Relaxed crystal structures

Hf5GaSn3 (P63/mcm), relaxed in r2SCAN:
{"group": "P6_3/mcm", "cell": {"a": 8.598, "c": 5.808}, "sites": [["Hf", "4d", "1/3", "2/3", 0], ["Hf", "6g", 0.2655, 0, 0.25], ["Ga", "2b", 0, 0, 0], ["Sn", "6g", 0.6101, 0, 0.25]]}

Hf5CuSn3 (P63/mcm), relaxed in r2SCAN:
{"group": "P6_3/mcm", "cell": {"a": 8.547, "c": 5.793}, "sites": [["Hf", "4d", "1/3", "2/3", 0], ["Hf", "6g", 0.2615, 0, 0.25], ["Cu", "2b", 0, 0, 0], ["Sn", "6g", 0.6123, 0, 0.25]]}

Hf5CuGe3 (P63/mcm), relaxed in r2SCAN:
{"group": "P6_3/mcm", "cell": {"a": 8.146, "c": 5.621}, "sites": [["Hf", "4d", "1/3", "2/3", 0], ["Hf", "6g", 0.2738, 0, 0.25], ["Cu", "2b", 0, 0, 0], ["Ge", "6g", 0.6175, 0, 0.25]]}

Hf5GaGe3 (P63/mcm), relaxed in r2SCAN:
{"group": "P6_3/mcm", "cell": {"a": 8.214, "c": 5.631}, "sites": [["Hf", "4d", "1/3", "2/3", 0], ["Hf", "6g", 0.2741, 0, 0.25], ["Ga", "2b", 0, 0, 0], ["Ge", "6g", 0.6127, 0, 0.25]]}

Hf5Ge3Si (Pnma), relaxed in r2SCAN:
{"group": "Pnma", "cell": {"a": 6.988, "b": 13.394, "c": 7.074}, "sites": [["Hf", "4c", 0.3149, 0.25, 0.0064], ["Hf", "8d", -0.018, 0.0993, 0.1807], ["Hf", "8d", 0.1391, 0.1238, 0.6633], ["Si", "4c", 0.1781, 0.25, 0.3589], ["Ge", "4c", 0.94, 0.25, 0.8899], ["Ge", "8d", 0.2953, 0.0407, 0.9644]]}

Hf5Ga3Si (P63/mcm), relaxed in r2SCAN:
{"group": "P6_3/mcm", "cell": {"a": 8.236, "c": 5.688}, "sites": [["Hf", "4d", "1/3", "2/3", 0], ["Hf", "6g", 0.2646, 0, 0.25], ["Si", "2b", 0, 0, 0], ["Ga", "6g", 0.6113, 0, 0.25]]}

Hf5AlGe3 (P63/mcm), relaxed in r2SCAN:
{"group": "P6_3/mcm", "cell": {"a": 8.23, "c": 5.633}, "sites": [["Hf", "4d", "1/3", "2/3", 0], ["Hf", "6g", 0.2785, 0, 0.25], ["Al", "2b", 0, 0, 0], ["Ge", "6g", 0.6161, 0, 0.25]]}

Hf5AlSn3 (P63/mcm), relaxed in r2SCAN:
{"group": "P6_3/mcm", "cell": {"a": 8.616, "c": 5.812}, "sites": [["Hf", "4d", "1/3", "2/3", 0], ["Hf", "6g", 0.2701, 0, 0.25], ["Al", "2b", 0, 0, 0], ["Sn", "6g", 0.613, 0, 0.25]]}

Hf5Ge3Si (P63/mcm), relaxed in r2SCAN:
{"group": "P6_3/mcm", "cell": {"a": 8.2, "c": 5.605}, "sites": [["Hf", "4d", "1/3", "2/3", 0], ["Hf", "6g", 0.2691, 0, 0.25], ["Si", "2b", 0, 0, 0], ["Ge", "6g", 0.6069, 0, 0.25]]}

Hf5Ge3Si (P63/mcm), relaxed in BEEF-vdW:
{"group": "P6_3/mcm", "cell": {"a": 8.239, "c": 5.634}, "sites": [["Hf", "4d", "1/3", "2/3", 0], ["Hf", "6g", 0.2697, 0, 0.25], ["Si", "2b", 0, 0, 0], ["Ge", "6g", 0.6078, 0, 0.25]]}
